Relaxed structures from a DFT study of P on Al's site in ScAl7N8 (Cm)

They can include metastable forms and reference structures, such as a clean host or a free molecule. Learned potentials proposed many of the starting structures, and made any amorphous part.

A periodic cell (Al27N32PSc4), relaxed in r2SCAN:
64
Lattice="-5.0116 6.3218 5.4805 5.0116 6.3218 -5.4805 -5.0257 6.3218 -5.484" pbc="T T T"
Al -0.002 10.897 -8.197
N -0.646 9.294 -7.499
Al -2.496 9.482 -7.372
Al -2.507 15.779 -7.34
Al -2.391 12.53 -7.244
N -0.702 11.911 -6.881
Sc -0.086 9.655 -5.573
N -2.956 6.356 -5.478
Al 0.043 6.365 -5.47
N 2.013 6.357 -5.452
N -3.003 9.54 -5.5
N 2.032 9.509 -5.483
Al -4.938 9.592 -5.516
N -3.002 15.814 -5.484
Sc -5.025 6.363 -5.391
N -3.021 12.675 -5.444
Al -4.979 15.795 -5.443
Al 0.013 12.566 -5.348
Al -2.435 7.949 -4.603
N -0.56 7.888 -4.536
Al 2.517 7.962 -4.524
N -5.55 8.155 -4.464
N -5.609 11.022 -4.526
Al -2.438 11.133 -4.524
Al -2.472 14.211 -4.537
N -5.605 14.299 -4.524
N -5.612 17.286 -4.491
N -0.59 11.157 -4.283
N -3.099 4.723 -2.757
N 1.883 4.736 -2.756
Al -0.006 4.777 -2.78
Al 0.046 7.902 -2.769
N -3.184 8.024 -2.801
P -4.996 8.055 -2.833
Al -4.951 11.106 -2.793
Al -4.959 14.148 -2.775
N 1.98 7.847 -2.7
N -3.068 11.086 -2.709
N -3.053 14.231 -2.726
Al 0.066 11.076 -2.618
N -5.571 9.485 -2.063
N -0.713 6.356 -2.028
Al -2.599 6.333 -1.869
Al -2.455 3.169 -1.826
N -0.538 3.184 -1.837
Al -2.426 9.54 -1.822
N -0.514 9.459 -1.787
N -5.536 12.606 -1.827
Al -7.45 12.653 -1.826
Al -2.472 12.664 -1.824
N -0.586 12.67 -1.842
Sc -0.041 6.351 -0.087
N -3.044 6.338 0.009
Sc -5.029 9.465 -0.034
N -2.965 9.493 -0.012
Al -2.47 4.743 0.941
Al -2.465 7.923 0.937
Al -7.475 11.095 0.926
Al -2.477 11.058 0.945
N -5.595 11.166 0.928
N -5.599 7.813 0.991
N -3.088 7.874 2.742
N -3.036 4.743 2.782
Al -4.982 7.89 2.758

A periodic cell (Al27N32PSc4, charge -2), relaxed in r2SCAN:
64
Lattice="-5.0116 6.3218 5.4805 5.0116 6.3218 -5.4805 -5.0257 6.3218 -5.484" pbc="T T T"
Al -0.016 10.902 -8.213
N -0.654 9.283 -7.519
Al -2.5 9.494 -7.373
Al -2.495 15.772 -7.356
Al -2.428 12.532 -7.271
N -0.776 11.839 -6.871
Sc -0.137 9.691 -5.582
N 1.937 6.329 -5.471
N -2.922 6.373 -5.477
Al 0.004 6.355 -5.486
N -3.006 9.552 -5.499
N 1.946 9.558 -5.507
N -3.033 12.692 -5.451
N -3.021 15.815 -5.482
Al -4.981 15.813 -5.445
Sc -5.02 6.411 -5.347
Al -2.457 7.959 -4.57
Al 2.521 7.965 -4.594
N -0.571 7.9 -4.543
N -5.605 11.011 -4.534
Al -2.427 11.153 -4.533
Al -2.48 14.22 -4.526
N -5.586 14.298 -4.529
N -5.631 17.279 -4.484
N -0.577 11.218 -4.306
N -3.104 4.743 -2.761
N 1.872 4.733 -2.772
Al -0.005 4.774 -2.825
Al 0.059 7.91 -2.785
Al -4.959 11.062 -2.794
Al -4.96 14.138 -2.775
N 1.976 7.847 -2.726
N -3.023 8.011 -2.715
N -3.062 11.075 -2.71
N -3.062 14.231 -2.713
Al 0.073 11.1 -2.637
P -4.799 7.937 -2.211
N -0.656 6.347 -2.034
N -5.614 9.505 -2.04
N -0.55 3.231 -1.893
Al -2.522 6.328 -1.851
N -5.548 12.598 -1.857
Al -2.46 3.181 -1.816
Al -2.377 9.543 -1.795
N -0.475 9.476 -1.797
N -0.585 12.645 -1.84
Al -7.456 12.655 -1.826
Al -2.464 12.659 -1.805
Al 0.045 3.228 -0.053
Sc -0.044 6.333 -0.081
Sc -4.983 9.381 -0.052
Al -4.98 6.349 0.037
N -2.987 6.329 0.022
N -2.907 9.497 0.008
N -0.717 1.789 0.639
Al -2.472 4.729 0.941
Al -2.443 7.923 0.946
Al -7.464 11.099 0.91
Al -2.481 11.074 0.937
N -5.601 11.158 0.901
N -5.637 7.808 1.054
N -3.1 7.88 2.746
N -3.034 4.748 2.779
Al -5.011 7.89 2.793

A periodic cell (Al27N32PSc4, charge -4), relaxed in r2SCAN:
64
Lattice="-5.0116 6.3218 5.4805 5.0116 6.3218 -5.4805 -5.0257 6.3218 -5.484" pbc="T T T"
Al 0.015 10.87 -8.196
N -0.629 9.24 -7.534
Al -2.457 9.536 -7.36
Al -2.563 15.74 -7.367
Al -2.305 12.688 -7.272
N -0.727 11.658 -6.763
Sc -0.103 9.733 -5.602
N -2.913 6.37 -5.478
Al -4.984 9.55 -5.509
N -3.006 9.553 -5.501
N 1.967 9.601 -5.53
N -2.982 12.693 -5.429
Al -4.957 15.823 -5.415
N -3.003 15.811 -5.447
Sc -5.016 6.449 -5.244
N -0.494 7.886 -4.689
Al -2.361 7.963 -4.603
Al 2.433 7.991 -4.568
N -5.593 11.031 -4.535
Al -2.417 11.142 -4.521
Al -2.44 14.213 -4.507
N -5.582 14.292 -4.535
N -5.63 17.277 -4.455
N -0.584 11.2 -4.237
N -3.089 4.745 -2.772
Al 0.05 4.781 -2.811
N 1.932 4.78 -2.759
Al -0.212 7.935 -2.807
N 1.745 7.921 -2.78
N -2.495 8.022 -2.794
Al -4.959 11.003 -2.79
Al -4.942 14.102 -2.782
N -3.063 11.086 -2.701
N -3.045 14.229 -2.694
Al 0.089 11.122 -2.581
N -0.645 6.272 -1.996
P -5.393 7.673 -1.989
N -5.695 9.501 -2.04
N -0.518 3.236 -1.87
Al -2.566 6.407 -1.885
N -5.536 12.561 -1.872
Al -2.431 3.202 -1.82
Al -2.363 9.535 -1.813
Al -7.44 12.655 -1.82
Al -2.435 12.656 -1.795
N -0.554 12.668 -1.766
N -0.459 9.561 -1.714
Sc 0.01 6.336 -0.103
Sc -5.04 9.323 -0.074
N -3.009 6.354 0.035
N -2.951 9.489 0.002
Al -4.966 12.647 -0.035
N -3.051 12.634 0.003
Al -5.011 6.343 0.096
N -0.78 1.819 0.673
Al -2.462 4.761 0.938
Al -2.446 7.928 0.947
Al -7.438 11.106 0.917
N -5.572 11.136 0.903
Al -2.481 11.063 0.939
N -5.607 7.802 1.167
N -3.034 4.777 2.777
N -3.066 7.9 2.77
Al -4.966 7.901 2.863

A periodic cell (Al27N32PSc4, charge -3, atomic moments summing to 0.6 μB), relaxed in r2SCAN:
64
Lattice="-5.0116 6.3218 5.4805 5.0116 6.3218 -5.4805 -5.0257 6.3218 -5.484" pbc="T T T"
Al 0.025 10.856 -8.218
N -0.642 9.255 -7.529
Al -2.479 9.515 -7.369
Al -2.57 15.785 -7.356
Al -2.293 12.647 -7.298
N -0.68 11.744 -6.827
Sc -0.111 9.719 -5.6
Al 0.023 6.348 -5.499
N 1.951 6.325 -5.477
N -2.913 6.365 -5.488
Al -4.971 9.542 -5.508
N -2.998 9.552 -5.503
N 1.97 9.577 -5.525
N -2.974 12.698 -5.464
N -3.028 15.815 -5.463
Al -4.983 15.809 -5.442
Sc -5.008 6.418 -5.316
N -0.534 7.9 -4.614
Al -2.414 7.952 -4.572
Al 2.489 7.982 -4.586
N -5.595 11.02 -4.532
Al -2.429 11.146 -4.529
Al -2.456 14.22 -4.519
N -5.579 14.284 -4.538
N -5.623 17.277 -4.477
N -0.591 11.211 -4.28
N -3.08 4.731 -2.774
Al 0.043 4.787 -2.809
N 1.93 4.774 -2.764
Al -0.042 7.92 -2.806
N 1.855 7.907 -2.771
N -2.816 7.972 -2.774
Al -4.967 11.039 -2.785
Al -4.947 14.118 -2.783
N -3.072 11.071 -2.71
N -3.05 14.225 -2.706
Al 0.06 11.108 -2.617
N -0.638 6.319 -2.016
P -5.314 7.822 -2.01
N -5.707 9.555 -1.998
N -0.519 3.236 -1.87
Al -2.537 6.366 -1.88
N -5.543 12.587 -1.865
Al -2.433 3.189 -1.825
Al -2.403 9.495 -1.831
N -0.485 9.502 -1.773
Al -2.457 12.647 -1.804
Al -7.448 12.659 -1.828
N -0.578 12.657 -1.806
Sc 0.008 6.329 -0.099
N -2.996 6.342 0.024
Sc -5.004 9.368 -0.037
N -2.927 9.489 0
Al -4.984 6.348 0.085
N -0.724 1.79 0.692
Al -2.465 4.749 0.936
Al -2.44 7.921 0.94
Al -7.444 11.101 0.91
Al -2.475 11.07 0.93
N -5.579 11.157 0.913
N -5.619 7.812 1.127
N -3.057 4.779 2.768
Al -4.983 7.898 2.835
N -3.08 7.893 2.753

A periodic cell (Al27N32PSc4, charge -1, atomic moments summing to 0.6 μB), relaxed in r2SCAN:
64
Lattice="-5.0116 6.3218 5.4805 5.0116 6.3218 -5.4805 -5.0257 6.3218 -5.484" pbc="T T T"
Al -0.008 10.893 -8.214
N -0.655 9.297 -7.499
Al -2.508 9.487 -7.367
Al -2.514 15.792 -7.353
Al -2.429 12.534 -7.267
N -0.731 11.939 -6.948
Sc -0.092 9.639 -5.567
N 1.975 6.341 -5.461
N -2.935 6.356 -5.482
Al 0.025 6.351 -5.476
Al -4.976 9.528 -5.488
N -3.012 9.538 -5.495
N 2.007 9.517 -5.49
N -3.026 12.675 -5.453
Al -4.98 15.802 -5.453
N -3.015 15.81 -5.488
Sc -5.02 6.373 -5.384
Al -2.457 7.948 -4.589
N -5.622 8.08 -4.57
N -0.573 7.882 -4.537
Al 2.56 7.95 -4.543
N -5.612 11.014 -4.536
Al -2.438 11.134 -4.535
Al -2.481 14.21 -4.536
N -5.597 14.296 -4.531
N -5.621 17.274 -4.492
N -0.583 11.186 -4.335
N -3.098 4.728 -2.761
N 1.87 4.729 -2.765
Al -0.01 4.761 -2.8
Al 0.056 7.903 -2.78
Al -4.952 11.12 -2.805
Al -4.965 14.155 -2.776
N 1.977 7.852 -2.708
N -3.092 8.023 -2.75
N -3.062 11.085 -2.716
Al 0.058 11.098 -2.653
N -3.065 14.233 -2.724
P -4.849 8.061 -2.345
N -5.611 9.577 -2.054
N -0.681 6.347 -2.034
Al -2.553 6.325 -1.86
N -0.596 12.66 -1.854
Al -2.457 3.169 -1.823
N -0.547 3.193 -1.847
N -0.49 9.473 -1.806
Al -2.39 9.552 -1.805
N -5.545 12.62 -1.843
Al -7.456 12.657 -1.831
Al -2.476 12.665 -1.817
Sc -0.043 6.335 -0.087
Sc -5.001 9.408 -0.051
N -3.022 6.333 0.005
N -2.928 9.494 -0.004
Al -4.997 6.307 0.051
Al -2.474 4.738 0.937
Al -2.456 7.92 0.937
Al -7.466 11.09 0.914
N -5.597 11.149 0.914
Al -2.479 11.064 0.942
N -5.627 7.803 1.022
N -3.096 7.88 2.74
N -3.049 4.756 2.77
Al -4.999 7.889 2.769

A periodic cell (Al27N32PSc4, charge +1, atomic moments summing to 0.5 μB), relaxed in r2SCAN:
64
Lattice="-5.0116 6.3218 5.4805 5.0116 6.3218 -5.4805 -5.0257 6.3218 -5.484" pbc="T T T"
Al 0.04 11.043 -8.26
N -0.637 9.541 -7.418
N -0.49 12.79 -7.43
Al -2.522 9.492 -7.326
Al -2.485 12.666 -7.328
Al -2.542 15.768 -7.34
N 2.017 6.333 -5.466
N -3.042 9.478 -5.458
Sc 0.003 9.456 -5.486
N 2.096 9.46 -5.458
N -2.929 12.649 -5.507
Al -4.992 15.796 -5.487
N -3.021 15.807 -5.493
Al -4.972 9.511 -5.406
Sc -5.021 12.635 -5.439
Al -2.487 7.873 -4.585
Al -2.451 11.084 -4.554
N -0.626 7.784 -4.489
Al 2.517 7.898 -4.513
N -0.563 11.165 -4.542
Al -2.448 14.223 -4.546
N -5.599 14.331 -4.506
N -5.595 17.292 -4.523
N -5.594 10.958 -4.415
N -5.542 7.953 -4.332
P -5.001 7.893 -2.761
Al 0.03 11.08 -2.762
N -3.088 4.725 -2.715
Al 0.019 4.766 -2.689
N 1.943 4.771 -2.719
N -3.289 7.902 -2.735
Al -0.001 7.867 -2.74
N 1.898 7.881 -2.733
N -3.054 11.057 -2.748
Al -4.99 14.287 -2.745
N -3.076 14.254 -2.736
Al -4.969 11.049 -2.611
N -5.612 9.22 -2.052
N -0.62 12.646 -1.963
N -0.664 6.34 -1.894
N -0.552 9.473 -1.858
Al -2.509 12.655 -1.859
Al -2.43 3.152 -1.813
N -0.514 3.15 -1.762
Al -2.532 6.287 -1.811
Al -2.457 9.535 -1.809
Al -7.461 12.66 -1.839
N -5.569 12.735 -1.845
N -3.034 6.321 0.025
N -2.937 9.483 0
Sc -5.007 9.573 -0.041
N -7.995 12.633 -0.012
Al -4.995 12.576 -0.008
Sc -0.014 12.628 -0.033
Al -4.964 6.371 0.054
Al -2.459 7.928 0.948
Al -7.483 11.077 0.946
Al -2.461 11.051 0.939
Al -2.448 4.719 0.963
N -5.59 7.847 0.975
N -5.625 11.166 1.07
Al -4.979 7.902 2.734
N -3.057 4.736 2.768
N -3.078 7.904 2.752

A periodic cell (Al27N32PSc4, charge +1, atomic moments summing to 0.7 μB), relaxed in r2SCAN:
64
Lattice="-5.0116 6.3218 5.4805 5.0116 6.3218 -5.4805 -5.0257 6.3218 -5.484" pbc="T T T"
Al 0.001 11.069 -8.225
N -0.651 9.502 -7.431
Al -2.536 9.473 -7.329
Al -2.455 12.654 -7.288
N -0.542 12.655 -7.308
Al -5.01 9.459 -5.483
N -3.031 9.462 -5.464
Sc -0.059 9.47 -5.495
N 2.004 9.477 -5.493
N -2.995 12.654 -5.478
N -3.03 15.847 -5.464
Al -5.01 15.851 -5.483
N 1.79 6.333 -5.389
P 0.028 6.331 -5.279
N -5.648 10.916 -4.551
N -5.647 14.393 -4.55
N -0.536 7.7 -4.461
Al -2.497 7.87 -4.546
N -5.644 7.97 -4.515
Al 2.519 7.959 -4.503
Al -2.498 11.086 -4.548
N -0.615 11.156 -4.515
Al -2.498 14.222 -4.548
N -5.643 17.339 -4.514
Al -5.022 11.026 -2.803
Al -5.023 14.284 -2.802
N -3.089 4.749 -2.744
Al 0.041 4.776 -2.65
N 1.929 4.761 -2.7
Al -5.01 7.919 -2.746
N -3.088 7.917 -2.745
Al 0.041 7.888 -2.651
N 1.929 7.903 -2.7
N -3.117 11.048 -2.739
Al -0.021 11.097 -2.748
N -3.118 14.262 -2.739
N -5.627 12.655 -2.143
N -5.662 9.486 -1.951
N -0.639 6.333 -1.901
Al -7.475 12.654 -1.9
Al -2.611 12.655 -1.871
N -0.72 12.653 -1.931
Al -2.477 3.171 -1.834
N -0.558 3.166 -1.843
Al -2.527 6.333 -1.833
Al -7.546 9.513 -1.849
Al -2.475 9.494 -1.835
N -0.556 9.498 -1.843
Al -5.002 6.333 0.019
N -3.052 6.333 0.012
Sc -5.067 9.517 -0.015
N -3.006 9.51 -0.013
N -7.943 12.653 -0.042
Sc -0.051 6.332 0.056
Al -2.502 4.727 0.93
Al -2.502 7.939 0.931
Al -7.509 11.116 0.936
N -5.627 7.832 0.965
Al -2.493 11.027 0.978
N -5.547 11.283 1.022
N -3.131 4.755 2.738
Al -5.034 7.889 2.733
N -3.131 7.909 2.739
Sc -4.993 6.333 5.445

A periodic cell (Al27N32PSc4, charge +1, atomic moments summing to 0.5 μB), relaxed in r2SCAN:
64
Lattice="-5.0116 6.3218 5.4805 5.0116 6.3218 -5.4805 -5.0257 6.3218 -5.484" pbc="T T T"
Al 0.017 11.055 -8.226
N -0.642 9.502 -7.419
Al -2.523 9.486 -7.325
Al -2.444 12.644 -7.305
N -0.524 12.644 -7.312
Al -2.524 15.803 -7.325
Sc -5.003 6.323 -5.478
N -2.942 6.322 -5.473
N 1.75 6.322 -5.463
N -3.029 9.478 -5.462
Sc -0.015 9.505 -5.478
N 2.057 9.498 -5.487
N -2.964 12.644 -5.487
N -3.029 15.811 -5.462
P 0.017 6.321 -5.444
Al -5.001 9.488 -5.449
Al -5.001 15.8 -5.449
N -0.526 7.671 -4.596
Al -2.475 7.887 -4.549
N -5.643 7.982 -4.509
Al 2.521 7.955 -4.525
N -5.607 10.978 -4.467
Al -2.466 11.084 -4.533
N -0.589 11.176 -4.48
Al -2.467 14.204 -4.533
N -5.608 14.311 -4.466
N -5.642 17.307 -4.509
N -3.07 4.73 -2.748
Al 0.035 4.761 -2.74
N 1.93 4.758 -2.73
Al -4.995 7.912 -2.746
N -3.071 7.914 -2.748
Al 0.034 7.884 -2.742
N 1.929 7.886 -2.731
Al -4.976 11.013 -2.716
N -3.086 11.049 -2.717
Al 0.019 11.081 -2.726
N -3.086 14.24 -2.717
Al -4.976 14.276 -2.716
N -0.63 6.323 -1.964
N -5.655 9.465 -1.938
Al -2.535 12.644 -1.87
N -0.659 12.644 -1.898
Al -2.438 3.169 -1.831
N -0.523 3.173 -1.82
Al -2.513 6.323 -1.849
Al -2.438 9.476 -1.832
N -0.523 9.472 -1.82
Al -7.481 12.645 -1.803
N -5.489 12.645 -1.657
Al -4.978 6.322 0.024
N -3.019 6.323 0.009
Sc -0.014 6.323 -0.001
Sc -5.026 9.461 0.002
N -2.955 9.469 -0.007
Al -7.485 11.08 0.932
N -5.537 11.293 0.886
Al -2.468 4.736 0.953
N -5.601 7.79 1.002
Al -2.467 7.909 0.953
Al -2.49 11.011 0.956
N -3.067 4.77 2.773
Al -4.992 7.885 2.755
N -3.067 7.876 2.773

A periodic cell (Al27N32PSc4, charge -2), relaxed in r2SCAN:
64
Lattice="-5.0116 6.3218 5.4805 5.0116 6.3218 -5.4805 -5.0257 6.3218 -5.484" pbc="T T T"
Al 0.035 11.012 -8.146
N -0.667 9.448 -7.397
Al -2.542 9.485 -7.332
Al -2.462 12.64 -7.324
N -0.555 12.623 -7.305
Al -2.548 15.795 -7.319
N -3.059 6.361 -5.485
N 2.102 9.45 -5.463
Al -5.001 9.512 -5.474
N -3.098 9.529 -5.513
Sc -5.006 12.624 -5.454
N -2.938 12.648 -5.49
N -3.048 15.797 -5.458
N 2.655 6.314 -5.45
Sc -0.011 9.361 -5.439
Al -4.971 15.783 -5.415
Al -2.437 11.056 -4.566
Al -2.586 7.927 -4.509
Al 2.641 7.906 -4.525
N -5.509 8.065 -4.457
N -5.613 10.969 -4.483
N -0.564 11.155 -4.548
Al -2.451 14.22 -4.543
N -5.602 14.287 -4.482
N -5.49 17.223 -4.411
N -0.84 8.144 -4.228
Al -0.004 4.809 -2.771
N 1.916 4.76 -2.766
N -3.044 11.039 -2.755
Al 0.021 11.057 -2.776
N -3.08 4.719 -2.675
Al -5.002 7.91 -2.701
Al 0.003 7.921 -2.691
N 1.925 7.879 -2.733
Al -4.984 11.009 -2.691
Al -5.029 14.218 -2.713
N -3.097 14.204 -2.709
N -3.139 7.909 -2.638
N -0.541 12.659 -2.051
N -5.747 12.6 -1.982
N -0.542 3.181 -1.864
N -0.624 6.331 -1.899
N -5.699 9.449 -1.946
Al -2.448 3.14 -1.808
Al -2.51 6.328 -1.818
Al -2.408 9.476 -1.821
Al -7.613 12.649 -1.83
Al -2.417 12.618 -1.836
N -0.502 9.524 -1.737
P -4.935 12.202 -0.34
Sc -4.973 9.62 -0.06
Al -4.993 6.338 0.024
N -3.034 6.314 0.032
N -2.886 9.476 0.016
Sc -0.175 12.639 -0.006
N -5.593 7.87 0.935
Al -2.457 7.908 0.941
Al -2.342 11.03 0.941
Al -7.617 11.124 0.941
Al -2.466 4.709 0.954
N -5.755 11.247 0.975
N -3.108 4.721 2.744
Al -4.982 7.92 2.684
N -3.1 7.918 2.726

A periodic cell (Al27N32PSc4, charge -3, atomic moments summing to 0.6 μB), relaxed in r2SCAN:
64
Lattice="-5.0116 6.3218 5.4805 5.0116 6.3218 -5.4805 -5.0257 6.3218 -5.484" pbc="T T T"
Al -0.012 11.018 -8.146
N -0.652 9.44 -7.397
Al -2.515 9.449 -7.298
Al -2.453 12.624 -7.285
N -0.554 12.632 -7.269
Al -2.529 15.795 -7.286
N -3.025 6.316 -5.469
N 2.638 6.383 -5.521
N -3.089 9.499 -5.48
N -2.936 12.635 -5.454
N -3.093 15.777 -5.455
Sc -0.013 9.384 -5.445
N 2.091 9.447 -5.437
Al -4.984 9.47 -5.433
Sc -5.008 12.623 -5.409
Al -5.016 15.802 -5.429
Al -2.571 7.891 -4.497
Al 2.645 7.913 -4.509
N -5.604 10.93 -4.493
Al -2.435 11.034 -4.537
N -0.563 11.151 -4.532
Al -2.438 14.23 -4.54
N -5.579 14.315 -4.499
N -5.506 8.034 -4.408
N -5.556 17.252 -4.418
N -0.839 8.179 -4.228
Al 0.051 11.041 -2.767
N 1.951 4.723 -2.674
Al -4.995 7.917 -2.659
Al 0.029 7.872 -2.711
N 1.954 7.868 -2.707
Al -4.988 11.048 -2.704
N -3.049 11.021 -2.724
Al -4.993 14.217 -2.733
N -3.062 14.229 -2.726
N -3.139 4.706 -2.621
Al 0.027 4.742 -2.647
N -3.129 7.881 -2.631
N -5.653 12.642 -2.12
N -0.538 12.628 -2.057
N -0.618 6.312 -1.863
N -5.667 9.482 -1.9
Al -2.417 12.634 -1.875
Al -2.442 3.132 -1.784
N -0.532 3.115 -1.774
Al -2.509 6.304 -1.795
Al -2.382 9.444 -1.824
N -0.484 9.509 -1.762
Al -7.464 12.631 -1.807
Al -4.977 6.328 0.048
N -2.826 9.411 0.002
Sc -4.917 9.594 -0.004
Sc -0.178 12.636 -0.013
N -3.02 6.294 0.06
P -4.702 12.012 0.415
Al -2.481 11.061 0.907
Al -2.449 4.696 0.977
N -5.576 7.846 0.959
Al -2.421 7.885 0.971
Al -7.667 11.065 0.989
N -5.871 10.953 1.226
Al -4.964 7.89 2.713
N -3.077 4.711 2.765
N -3.083 7.897 2.755

A periodic cell (Al27N32PSc4, charge -3, atomic moments summing to 0.6 μB), relaxed in r2SCAN:
64
Lattice="-5.0116 6.3218 5.4805 5.0116 6.3218 -5.4805 -5.0257 6.3218 -5.484" pbc="T T T"
Al 0.001 11.037 -8.179
N -0.607 9.449 -7.418
Al -2.47 9.444 -7.307
Al -2.415 12.639 -7.29
N -0.515 12.656 -7.29
N 2.635 6.412 -5.548
Sc 0.025 9.377 -5.481
Al -4.926 9.459 -5.466
N -3.011 9.474 -5.473
N 2.111 9.461 -5.472
N -2.921 12.648 -5.466
Al -5.002 15.83 -5.501
N -3.08 15.787 -5.505
Sc -5.002 12.646 -5.389
P 0.292 5.742 -4.922
Al -2.42 11.055 -4.561
N -0.545 11.133 -4.567
Al -2.421 14.247 -4.571
N -5.582 14.381 -4.563
Al -2.506 7.846 -4.544
Al 2.682 7.934 -4.53
N -5.57 10.905 -4.545
N -5.536 17.277 -4.463
N -0.697 7.918 -4.386
N -5.472 8.038 -4.432
N -3.039 11.041 -2.751
Al -4.974 11.068 -2.756
Al 0.073 11.054 -2.805
Al -4.976 14.245 -2.802
N -3.042 14.257 -2.764
Al 0.099 4.781 -2.675
Al 0.072 7.828 -2.749
Al -4.947 7.932 -2.689
N -3.062 7.897 -2.682
N 1.993 7.878 -2.728
N -3.134 4.727 -2.644
N 2.032 4.72 -2.637
N -5.665 12.669 -2.288
N -0.535 12.635 -2.102
N -5.631 9.501 -1.934
N -0.485 9.495 -1.854
Al -7.438 12.641 -1.875
Al -2.419 12.657 -1.901
N -0.487 3.126 -1.793
Al -2.403 3.159 -1.819
Al -2.475 6.308 -1.815
N -0.588 6.319 -1.843
Al -7.509 9.484 -1.845
Al -2.386 9.476 -1.839
Sc -0.165 12.657 -0.056
Al -4.95 6.338 0.024
N -2.996 6.316 0.039
N -2.855 9.474 -0.021
Sc -4.949 9.648 -0.018
N -8.023 12.63 -0.048
Al -2.413 4.707 0.942
N -5.555 7.863 0.918
Al -2.419 7.931 0.942
Al -2.479 11.113 0.928
Al -7.68 11.067 0.957
N -5.904 10.948 1.271
N -3.061 4.71 2.722
Al -4.948 7.909 2.684
N -3.072 7.921 2.727

A periodic cell (Al27N32PSc4, charge -4), relaxed in r2SCAN:
64
Lattice="-5.0116 6.3218 5.4805 5.0116 6.3218 -5.4805 -5.0257 6.3218 -5.484" pbc="T T T"
Al 0.029 11.097 -8.207
N -0.673 9.591 -7.49
Al -2.509 9.457 -7.318
Al -2.48 12.624 -7.257
N -0.56 12.657 -7.272
Al -2.523 15.799 -7.313
Sc -0.062 9.285 -5.565
Al -4.926 9.351 -5.478
N -2.995 9.418 -5.453
N -3.048 15.779 -5.485
Al -4.961 15.86 -5.501
N 2.51 6.298 -5.431
N 2.027 9.426 -5.445
N -2.982 12.615 -5.431
Sc -5.094 12.639 -5.182
N -5.615 10.75 -4.63
N -0.578 11.078 -4.554
N -5.625 14.49 -4.57
Al -2.523 7.761 -4.529
Al 2.602 7.883 -4.506
Al -2.448 11.032 -4.535
Al -2.447 14.213 -4.544
N -5.542 17.272 -4.465
N -5.538 7.979 -4.411
N -0.666 7.702 -4.348
Al -5.017 10.953 -2.873
N -5.75 12.594 -2.885
Al 0.032 11.046 -2.794
N -3.073 14.256 -2.754
N 1.921 4.748 -2.681
Al 0.027 7.804 -2.66
Al -4.979 7.91 -2.674
N -3.077 7.886 -2.651
N 1.937 7.862 -2.69
N -3.102 11.007 -2.73
Al -5.029 14.293 -2.741
N -3.113 4.728 -2.61
Al 0.005 4.712 -2.603
N -0.655 12.605 -2.087
N -5.668 9.484 -1.937
N -0.526 3.041 -1.758
Al -2.439 3.129 -1.785
Al -2.471 6.297 -1.765
N -0.595 6.288 -1.753
Al -2.445 9.473 -1.79
N -0.536 9.48 -1.848
Al -2.562 12.642 -1.815
Al -7.338 12.672 -1.799
P -5.396 13.174 -0.525
Sc -0.212 12.638 -0.066
Al -4.973 6.286 0.036
N -2.961 9.508 0.027
Sc -5.05 9.626 0.041
N -3.02 6.303 0.073
N -8.166 12.549 0.074
N -5.579 7.804 0.918
Al -2.443 4.674 0.98
Al -2.443 7.932 0.986
Al -2.404 11.048 0.981
Al -7.552 11.053 1.011
N -5.79 10.867 1.3
Al -4.997 7.858 2.693
N -3.099 4.711 2.775
N -3.115 7.91 2.765

A periodic cell (Al27N32PSc4, charge -4), relaxed in r2SCAN:
64
Lattice="-5.0116 6.3218 5.4805 5.0116 6.3218 -5.4805 -5.0257 6.3218 -5.484" pbc="T T T"
Al 0.016 11.063 -8.163
N -0.683 9.493 -7.471
Al -2.532 9.469 -7.335
Al -2.475 12.647 -7.28
N -0.57 12.647 -7.29
N -3.098 6.326 -5.478
Sc -0.036 9.185 -5.512
Al -4.948 9.397 -5.492
N 2.051 9.415 -5.469
N -3.035 9.46 -5.498
N -2.952 12.649 -5.456
N -3.035 15.835 -5.498
Al -4.947 15.897 -5.492
N 2.538 6.325 -5.401
Sc -5.052 12.647 -5.256
N -5.636 10.812 -4.63
Al -2.404 11.036 -4.59
N -0.531 11.091 -4.615
Al -2.403 14.26 -4.588
N -5.637 14.482 -4.63
Al -2.535 7.844 -4.493
Al 2.628 7.904 -4.494
N -5.514 8.002 -4.435
N -5.514 17.291 -4.435
N -0.777 7.995 -4.189
Al -4.986 10.958 -2.872
Al -4.985 14.336 -2.872
N -3.062 10.994 -2.815
Al -0.002 11.078 -2.82
N -5.751 12.647 -2.834
N -3.063 14.299 -2.813
N 1.932 4.761 -2.691
Al -4.994 7.909 -2.682
N 1.933 7.889 -2.691
N -3.118 4.751 -2.621
Al 0.013 4.756 -2.62
N -3.117 7.9 -2.622
Al 0.014 7.895 -2.621
N -0.687 12.647 -2.112
N -5.695 9.477 -1.992
Al -7.543 9.504 -1.854
Al -7.443 12.646 -1.86
N -0.524 3.085 -1.786
Al -2.429 3.153 -1.815
Al -2.47 6.325 -1.779
N -0.584 6.326 -1.763
Al -2.428 9.498 -1.815
N -0.523 9.565 -1.786
Al -2.653 12.645 -1.808
P -5.115 12.645 -1.033
Sc -0.219 12.646 -0.086
Al -4.968 6.326 0.01
N -2.96 9.558 0.011
Sc -5.048 9.79 -0.032
N -3.016 6.326 0.057
Al -2.474 4.679 0.934
N -5.542 7.882 0.866
Al -2.476 7.973 0.935
Al -7.547 11.129 0.988
Al -2.383 11.068 0.987
N -5.788 10.98 1.292
N -3.117 4.733 2.736
Al -5.014 7.894 2.66
N -3.117 7.916 2.737
